Relaxed surfaces of RbGa2Al5N6O2 (Cmc21)

Miller indices refer to the conventional cell with roughly a = 3.1 Å, b = 47.1 Å, c = 5.1 Å. A slab's termination, or an adsorbate's site, needn't be the most stable one. Unless it was free, the lattice is the bulk crystal's, which may come from another functional.

A (010) slab (10 Al, 4 Ga, 12 N, 4 O and 2 Rb atoms), relaxed in r2SCAN+rVV10:
32
Lattice="3.1192 0 0 0 5.0851 0 0 0 37.6445" pbc="T T F"
Rb 0 0.552 7.978
O 0 3.219 8.991
Al 1.56 2.865 9.85
O 1.56 1.098 9.968
Al 1.56 0.416 11.59
N 1.56 3.591 11.578
N 0 1.04 12.482
Al 0 2.96 12.476
Al 0 0.416 14.262
N 0 3.584 14.264
N 1.56 1.047 15.128
Al 1.56 2.953 15.144
N 1.56 3.541 16.928
Ga 1.56 0.395 16.965
N 0 1.004 17.919
Ga 0 2.938 17.892
N 0 3.547 19.726
Ga 0 0.395 19.752
N 1.56 0.998 20.716
Ga 1.56 2.938 20.68
Al 1.56 0.411 22.501
N 1.56 3.59 22.517
N 0 1.042 23.381
Al 0 2.959 23.383
Al 0 0.417 25.169
N 0 3.583 25.163
N 1.56 1.049 26.066
Al 1.56 2.959 26.054
O 1.56 3.64 27.676
Al 1.56 0.322 27.795
O 0 0.676 28.654
Rb 0 3.095 29.666

A (010) slab (20 Al, 8 Ga, 24 N, 8 O and 4 Rb atoms), relaxed in r2SCAN+rVV10 with the first 36 atoms held:
64
Lattice="3.1192 0 0 0 5.0851 0 0 0 61.1491" pbc="T T F"
N 0 1.006 17.919
Ga 0 2.939 17.892
N 0 3.548 19.725
Ga 0 0.397 19.753
N 1.56 1 20.717
Ga 1.56 2.94 20.679
Al 1.56 0.412 22.501
N 1.56 3.591 22.515
N 0 1.043 23.383
Al 0 2.961 23.381
Al 0 0.418 25.17
N 0 3.584 25.159
N 1.56 1.051 26.073
Al 1.56 2.963 26.054
O 1.56 3.644 27.668
Al 1.56 0.315 27.793
O 0 0.66 28.686
Rb 0 3.093 29.695
Rb 1.56 0.55 31.455
O 1.56 3.203 32.463
Al 0 2.857 33.356
O 0 1.102 33.481
Al 0 0.42 35.095
N 0 3.593 35.077
N 1.56 1.042 35.99
Al 1.56 2.96 35.979
Al 1.56 0.418 37.768
N 1.56 3.586 37.766
N 0 1.048 38.634
Al 0 2.955 38.648
N 0 3.542 40.432
Ga 0 0.397 40.47
N 1.56 1.006 41.424
Ga 1.56 2.939 41.396
N 1.56 3.548 43.23
Ga 1.56 0.397 43.257
Rb 0 0.552 7.978
O 0 3.219 8.991
Al 1.56 2.865 9.85
O 1.56 1.098 9.968
Al 1.56 0.416 11.59
N 1.56 3.591 11.578
N 0 1.04 12.482
Al 0 2.96 12.476
Al 0 0.416 14.262
N 0 3.584 14.264
N 1.56 1.047 15.128
Al 1.56 2.953 15.144
N 1.56 3.541 16.928
Ga 1.56 0.395 16.965
N 0 0.998 44.221
Ga 0 2.938 44.184
Al 0 0.411 46.005
N 0 3.59 46.021
N 1.56 1.042 46.885
Al 1.56 2.959 46.887
Al 1.56 0.417 48.673
N 1.56 3.583 48.667
N 0 1.049 49.571
Al 0 2.959 49.559
O 0 3.64 51.181
Al 0 0.322 51.299
O 1.56 0.676 52.158
Rb 1.56 3.095 53.171
